Relaxed structures from a DFT study of Cl on O's site in amorphous Ga-Zn oxide (Ga:Zn = 2:1)

They can include metastable forms and reference structures, such as a clean host or a free molecule. Learned potentials proposed many of the starting structures, and made any amorphous part.

A periodic cell (ClGa48O95Zn24, charge -1), relaxed in r2SCAN:
168
Lattice="12.7882 0 0 0 12.7882 0 0 0 12.7882" pbc="T T T"
O 12.359 1.581 0.005
O 8.558 10.27 0.107
O 8.83 6.494 0.16
Ga 2.324 7.7 0.188
Ga 5.733 3.554 0.318
O 6.009 5.352 0.271
O 11.592 9.19 0.298
O 7.174 2.415 0.541
O 0.845 6.507 0.483
O 3.63 0.727 0.812
O 11.088 12.081 0.8
Ga 0.028 0.04 0.95
Zn 7.057 6.843 0.891
Ga 11.867 3.219 0.994
Zn 1.839 4.737 1.108
O 3.988 7.227 1.114
O 7.938 0.057 1.281
O 1.631 9.016 1.341
Ga 4.198 11.799 1.27
Ga 7.624 11.022 1.52
Zn 12.578 8.107 1.573
Zn 5.339 8.807 1.646
Zn 9.841 0.481 1.664
Ga 9.721 6.013 1.654
O 10.38 2.27 1.831
O 0.735 3.358 1.809
O 10.938 4.692 1.803
O 5.792 10.837 1.82
Ga 6.919 1.485 2.13
O 5.163 3.209 2.071
Ga 3.985 1.8 2.303
O 8.361 5.009 2.534
O 10.301 7.516 2.541
O 6.914 7.85 2.585
O 5.401 0.617 2.702
O 2.431 5.582 2.738
Ga 9.516 3.564 2.796
O 3.213 11.435 2.793
O 0.419 12.726 2.75
Ga 3.911 6.632 2.891
Zn 2.479 9.481 2.994
O 8.374 10.38 3.065
Zn 8.698 8.491 3.192
O 7.783 2.486 3.449
Zn 6.586 4.365 3.354
O 0.113 7.471 3.435
O 4.033 8.484 3.446
O 10.199 12.539 3.436
O 2.761 2.004 3.637
O 5.357 5.829 3.561
Zn 0.909 3.038 3.688
Zn 5.754 11.827 3.729
Ga 1.819 12.047 3.817
Ga 11.849 0.166 4.042
Ga 1.26 6.136 4.021
Ga 11.204 7.486 4.194
O 1.216 10.325 4.157
Ga 8.927 11.579 4.348
O 12.211 1.923 4.364
Ga 6.582 7.087 4.386
O 7.443 12.714 4.437
O 9.779 3.811 4.636
O 0.376 4.686 4.691
O 10.886 9.225 4.735
O 8.505 7.336 4.783
Ga 8.091 1.532 5.076
O 5.099 10.697 5.073
O 7.162 5.22 5.19
O 2.599 6.633 5.207
Ga 4.814 8.771 5.227
Ga 12.541 9.994 5.191
Ga 9.048 5.545 5.274
O 1.927 0.157 5.448
Ga 3.12 1.617 5.437
O 10.906 6.181 5.444
Ga 10.94 2.606 5.466
O 12.155 11.829 5.481
O 4.777 0.85 5.85
O 9.769 1.195 5.824
O 9.263 11.172 6.054
Zn 3.047 5.021 6.214
O 2.645 3.12 6.323
Ga 12.306 5.176 6.321
O 0.155 8.713 6.443
Zn 9.927 9.364 6.504
Ga 5.215 11.764 6.538
O 7.333 2.429 6.551
O 3.599 8.907 6.724
Zn 1.897 7.623 6.794
O 11.698 3.473 6.857
Zn 6.424 5.806 6.869
Ga 10.503 12.367 6.941
Ga 0.846 12.701 7.036
Ga 5.886 1.499 7.234
O 8.921 5.058 7.151
O 1.22 5.58 7.221
O 12.008 0.783 7.335
O 4.737 5.03 7.252
Cl 6.472 9.652 7.407
O 6.541 12.566 7.549
O 11.147 10.645 7.633
O 9.41 7.936 7.746
Ga 8.368 3.427 7.834
O 1.159 11.043 7.794
O 3.855 11.634 7.752
Ga 2.797 10.09 8.027
O 11.658 5.887 8.105
Ga 12.7 9.571 8.126
O 1.963 0.98 8.165
Zn 2.105 2.915 8.19
Ga 9.905 6.219 8.247
Ga 11.727 2.325 8.418
Zn 4.858 8.163 8.373
O 6.67 7.066 8.451
O 9.779 2.547 8.63
O 1.527 8.665 8.59
O 4.754 1.728 8.651
O 3.402 6.943 8.747
O 9.705 12.519 8.7
Ga 3.531 0.32 8.839
Ga 8.015 8.457 8.838
Ga 0.465 5.346 8.885
Ga 4.223 5.335 8.987
O 7.054 3.688 9.06
O 0.334 3.497 9.188
Zn 7.282 11.751 9.21
O 8.524 10.224 9.252
Ga 10.314 10.697 9.376
O 3.047 4.022 9.481
O 11.596 9.244 9.589
O 3.795 9.54 9.616
Ga 9.214 1.163 9.738
Zn 7.082 5.534 9.783
O 9.053 5.762 9.847
Zn 6.056 2.314 10.036
O 11.974 1.437 10.073
Ga 2.333 7.833 10.066
O 7.37 0.806 10.177
O 1.025 6.247 10.339
O 5.292 5.519 10.486
O 3.665 12.414 10.521
O 8.262 8.144 10.715
O 6.293 10.723 10.805
Ga 4.441 10.736 10.891
Ga 0.216 2.579 11.065
O 10.676 11.31 11.092
Ga 3.312 3.451 11.203
O 1.999 2.184 11.31
Ga 9.469 6.822 11.292
Zn 12.204 8.696 11.272
O 11.275 6.902 11.445
Zn 11.217 0.344 11.512
O 9.588 1.362 11.514
O 3.417 7.371 11.511
O 1.356 8.786 11.475
O 4.995 2.762 11.588
Ga 7.309 9.425 11.679
Ga 12.72 5.852 11.795
Zn 2.597 0.468 11.944
O 12.369 4.063 12.04
Zn 7.842 1.074 12.148
Ga 4.553 6.103 12.181
O 3.254 4.69 12.558
Zn 1.749 10.318 12.604
O 3.771 10.647 12.644
O 1.163 12.082 12.56
O 6.247 8.404 12.729
Ga 10.454 10.547 12.747

A periodic cell (ClGa48O95Zn24, charge -1), relaxed in HSE06:
168
Lattice="12.7882 0 0 0 12.7882 0 0 0 12.7882" pbc="T T T"
O 12.363 1.581 0.008
O 8.561 10.285 0.112
O 8.826 6.485 0.154
Ga 2.322 7.696 0.187
Ga 5.732 3.549 0.315
O 5.992 5.346 0.264
O 11.583 9.196 0.3
O 7.165 2.407 0.536
O 0.843 6.508 0.472
O 3.647 0.725 0.819
O 11.094 12.086 0.797
Zn 7.048 6.841 0.866
Ga 0.03 0.042 0.954
Ga 11.862 3.219 0.99
Zn 1.832 4.749 1.117
O 3.99 7.231 1.107
O 7.945 0.062 1.287
O 1.642 9.013 1.336
Ga 4.202 11.799 1.277
Ga 7.63 11.031 1.525
Zn 12.59 8.119 1.57
Zn 5.352 8.809 1.648
Zn 9.85 0.479 1.68
Ga 9.706 6.007 1.652
O 10.382 2.272 1.833
O 0.721 3.37 1.81
O 10.918 4.686 1.784
O 5.8 10.846 1.821
Ga 6.921 1.488 2.127
O 5.171 3.197 2.066
Ga 3.997 1.792 2.31
O 8.355 4.993 2.524
O 10.285 7.502 2.543
O 6.913 7.838 2.578
O 5.412 0.618 2.708
O 2.428 5.609 2.739
Ga 9.518 3.564 2.791
O 3.209 11.441 2.792
O 0.418 12.727 2.755
Ga 3.919 6.638 2.88
Zn 2.486 9.487 2.991
O 8.377 10.383 3.066
Zn 8.69 8.488 3.189
O 7.788 2.474 3.449
Zn 6.584 4.363 3.355
O 0.1 7.463 3.431
O 10.214 12.525 3.441
O 4.033 8.478 3.452
O 2.773 2.008 3.637
O 5.353 5.827 3.556
Zn 0.899 3.04 3.685
Zn 5.768 11.825 3.736
Ga 1.812 12.039 3.818
Ga 1.259 6.146 4.025
Ga 11.856 0.162 4.052
O 1.209 10.321 4.147
Ga 11.194 7.476 4.187
Ga 8.936 11.578 4.349
O 12.204 1.919 4.365
Ga 6.586 7.078 4.371
O 7.455 12.708 4.443
O 9.779 3.814 4.628
O 0.383 4.692 4.693
O 10.9 9.209 4.748
O 8.501 7.322 4.773
Ga 8.094 1.527 5.073
O 5.105 10.69 5.077
O 7.155 5.226 5.194
O 2.581 6.637 5.218
Ga 4.815 8.766 5.236
Ga 12.546 9.99 5.193
Ga 9.041 5.541 5.277
O 1.924 0.157 5.443
Ga 3.12 1.612 5.433
O 10.905 6.172 5.437
Ga 10.934 2.607 5.459
O 12.17 11.824 5.481
O 9.77 1.197 5.816
O 4.77 0.836 5.85
O 9.285 11.176 6.049
Zn 3.036 5.019 6.214
O 2.654 3.112 6.32
Ga 12.3 5.169 6.317
O 0.169 8.737 6.461
Zn 9.943 9.368 6.516
Ga 5.209 11.748 6.544
O 7.332 2.411 6.552
O 3.607 8.911 6.737
O 11.697 3.465 6.848
Zn 1.897 7.633 6.804
Zn 6.394 5.832 6.86
Ga 10.505 12.368 6.951
Ga 0.85 12.7 7.038
O 8.919 5.05 7.148
Ga 5.886 1.477 7.222
O 1.202 5.578 7.223
O 12.01 0.778 7.337
O 4.72 5.05 7.26
Cl 6.484 9.642 7.391
O 6.535 12.551 7.545
O 11.152 10.653 7.642
Ga 8.361 3.424 7.828
O 9.409 7.931 7.752
O 1.17 11.053 7.809
O 3.853 11.634 7.753
Ga 2.803 10.089 8.041
O 11.64 5.869 8.101
Ga 12.713 9.593 8.137
O 1.97 0.977 8.162
Zn 2.104 2.912 8.185
Ga 9.894 6.213 8.245
Ga 11.722 2.322 8.414
Zn 4.854 8.173 8.397
O 6.666 7.078 8.46
O 4.764 1.712 8.641
O 9.773 2.544 8.62
O 1.534 8.68 8.606
O 9.706 12.524 8.703
Ga 3.533 0.317 8.836
O 3.391 6.947 8.758
Ga 8.019 8.457 8.841
Ga 0.444 5.338 8.879
Ga 4.206 5.34 8.992
O 7.058 3.687 9.057
O 0.329 3.494 9.181
O 8.531 10.222 9.24
Zn 7.289 11.751 9.207
Ga 10.316 10.703 9.38
O 3.05 4.014 9.484
O 11.61 9.269 9.595
O 3.815 9.555 9.618
Ga 9.213 1.17 9.733
Zn 7.073 5.531 9.773
O 9.046 5.776 9.848
Zn 6.051 2.313 10.028
O 11.972 1.446 10.071
Ga 2.312 7.816 10.072
O 7.377 0.812 10.175
O 1.001 6.243 10.33
O 5.28 5.522 10.481
O 3.669 12.418 10.518
O 8.276 8.161 10.719
O 6.303 10.727 10.81
Ga 4.454 10.748 10.891
Ga 0.214 2.579 11.064
O 10.669 11.315 11.095
Ga 3.307 3.446 11.204
O 1.994 2.185 11.315
Ga 9.467 6.825 11.293
Zn 12.203 8.695 11.276
O 11.269 6.902 11.45
Zn 11.217 0.352 11.511
O 9.591 1.369 11.502
O 3.403 7.357 11.511
O 1.357 8.783 11.48
O 4.992 2.771 11.584
Ga 7.321 9.435 11.683
Ga 12.711 5.851 11.793
Zn 2.603 0.469 11.95
O 12.369 4.062 12.036
Zn 7.854 1.077 12.146
Ga 4.536 6.087 12.174
O 3.242 4.684 12.555
Zn 1.764 10.319 12.6
O 3.782 10.664 12.64
O 1.171 12.084 12.579
O 6.261 8.42 12.731
Ga 10.457 10.557 12.748

A periodic cell (Ga48O96Zn24), relaxed in r2SCAN:
168
Lattice="12.7882 0 0 0 12.7882 0 0 0 12.7882" pbc="T T T"
O 12.438 1.55 -0.001
O 8.913 6.464 0.051
O 6.018 5.319 0.204
Ga 2.369 7.691 0.217
O 8.596 10.194 0.18
Ga 5.723 3.519 0.308
O 11.652 9.21 0.257
O 7.146 2.36 0.543
O 0.911 6.481 0.515
O 11.145 12.074 0.688
O 3.635 0.694 0.833
Zn 7.14 6.767 0.758
Ga 0.1 12.779 0.916
Ga 11.969 3.191 0.985
O 4.065 7.364 1.146
Zn 1.938 4.752 1.159
O 8.02 0.029 1.258
Ga 4.265 11.791 1.305
Zn 5.442 8.815 1.394
O 1.661 9.013 1.354
Ga 9.819 5.989 1.544
Ga 7.683 11.017 1.543
Zn 9.927 0.464 1.618
Zn 12.573 8.095 1.587
O 10.46 2.25 1.789
O 0.834 3.352 1.808
O 11.034 4.677 1.774
O 5.857 10.772 1.807
Ga 6.99 1.393 2.123
O 5.148 3.204 2.062
Ga 4.025 1.764 2.308
O 8.428 4.975 2.376
O 10.499 7.511 2.371
O 7.088 7.89 2.397
O 5.442 0.541 2.661
Ga 9.596 3.561 2.714
O 0.503 12.629 2.718
O 2.542 5.652 2.771
Ga 4.042 6.675 2.879
O 3.339 11.387 2.859
Zn 8.916 8.534 2.967
Zn 2.568 9.427 2.972
O 8.433 10.367 3.08
Zn 6.644 4.237 3.244
O 7.822 2.471 3.4
O 5.533 5.828 3.37
O 10.305 12.498 3.376
O 0.156 7.48 3.474
O 2.817 1.976 3.648
O 4.085 8.445 3.603
Zn 0.992 3.037 3.69
Zn 5.816 11.765 3.747
Ga 1.885 11.976 3.829
Ga 11.946 0.112 4.018
Ga 1.347 6.199 4.048
Ga 6.96 6.91 4.031
Ga 11.196 7.43 4.165
O 1.344 10.247 4.203
O 12.31 1.874 4.332
Ga 9.009 11.6 4.312
O 7.513 12.729 4.349
O 8.815 7.175 4.471
O 9.874 3.751 4.556
O 0.542 4.684 4.711
O 10.949 9.19 4.703
Ga 8.151 1.54 5.035
O 7.297 5.132 5.011
Ga 9.173 5.435 5.228
Ga 12.62 9.922 5.171
O 5.307 10.618 5.172
O 2.631 6.672 5.315
Ga 4.677 8.826 5.321
Ga 3.148 1.578 5.439
Ga 11.031 2.559 5.422
O 11.014 6.116 5.433
O 2.004 0.091 5.46
O 6.073 7.658 5.526
O 12.264 11.777 5.454
O 4.822 0.816 5.827
O 9.826 1.179 5.772
O 9.319 11.198 6.014
Zn 2.933 4.952 6.196
O 2.629 3.057 6.329
Ga 12.384 5.135 6.311
Zn 6.041 5.865 6.313
O 7.386 2.385 6.539
O 0.205 8.704 6.494
Zn 9.987 9.406 6.465
Ga 5.16 11.79 6.528
O 11.764 3.436 6.821
Zn 1.92 7.579 6.931
O 3.748 8.958 6.913
Ga 10.521 12.384 6.93
Ga 0.878 12.665 7.025
O 9.008 5.032 7.081
Ga 5.964 1.434 7.222
O 4.691 4.975 7.184
O 12.042 0.767 7.302
O 1.246 5.528 7.274
O 6.561 12.461 7.509
O 9.426 7.943 7.626
O 11.177 10.669 7.619
Ga 8.39 3.456 7.8
O 3.875 11.638 7.79
O 1.186 11.042 7.854
O 11.686 5.862 8.108
Ga 9.945 6.246 8.141
Ga 12.713 9.59 8.144
Ga 2.811 10.111 8.144
O 1.992 0.945 8.179
Zn 2.09 2.872 8.195
Ga 11.743 2.296 8.401
O 4.827 1.712 8.618
O 9.811 2.575 8.603
Zn 4.859 8.195 8.578
O 3.37 6.924 8.737
O 6.626 7.497 8.658
O 1.549 8.68 8.665
O 9.714 12.553 8.675
Ga 8.145 8.494 8.847
O 8.451 10.286 8.839
Ga 3.574 0.34 8.869
Ga 0.448 5.287 8.917
Ga 4.199 5.307 8.913
O 7.095 3.769 9.025
O 0.337 3.445 9.195
Zn 7.303 11.818 9.215
Ga 10.257 10.704 9.31
O 3.067 3.984 9.455
Zn 7.067 5.664 9.609
O 11.58 9.274 9.588
Ga 9.261 1.203 9.724
O 9.01 5.959 9.737
O 3.884 9.591 9.665
Zn 6.095 2.408 9.993
O 7.401 0.866 10.123
O 11.971 1.385 10.064
Ga 2.288 7.725 10.103
O 5.31 5.527 10.371
O 1.073 6.171 10.358
O 3.762 12.435 10.547
O 8.673 8.45 10.698
O 6.412 10.757 10.814
Ga 4.549 10.77 10.929
O 10.462 11.31 11.045
Ga 0.232 2.513 11.064
Ga 3.316 3.436 11.188
Ga 9.578 6.896 11.218
Zn 12.238 8.688 11.245
O 2.03 2.149 11.273
O 11.373 6.869 11.418
Zn 11.193 0.305 11.509
O 9.611 1.402 11.505
O 3.448 7.35 11.522
O 1.386 8.739 11.495
O 5.01 2.76 11.553
Ga 7.423 9.43 11.659
Ga 12.785 5.809 11.84
Zn 2.643 0.458 11.946
O 12.422 4.022 12.033
Zn 7.858 1.107 12.103
Ga 4.611 6.067 12.063
O 3.299 4.691 12.536
O 6.319 8.281 12.506
O 1.222 12.039 12.512
Zn 1.821 10.286 12.593
Ga 10.466 10.512 12.695
O 3.866 10.622 12.672
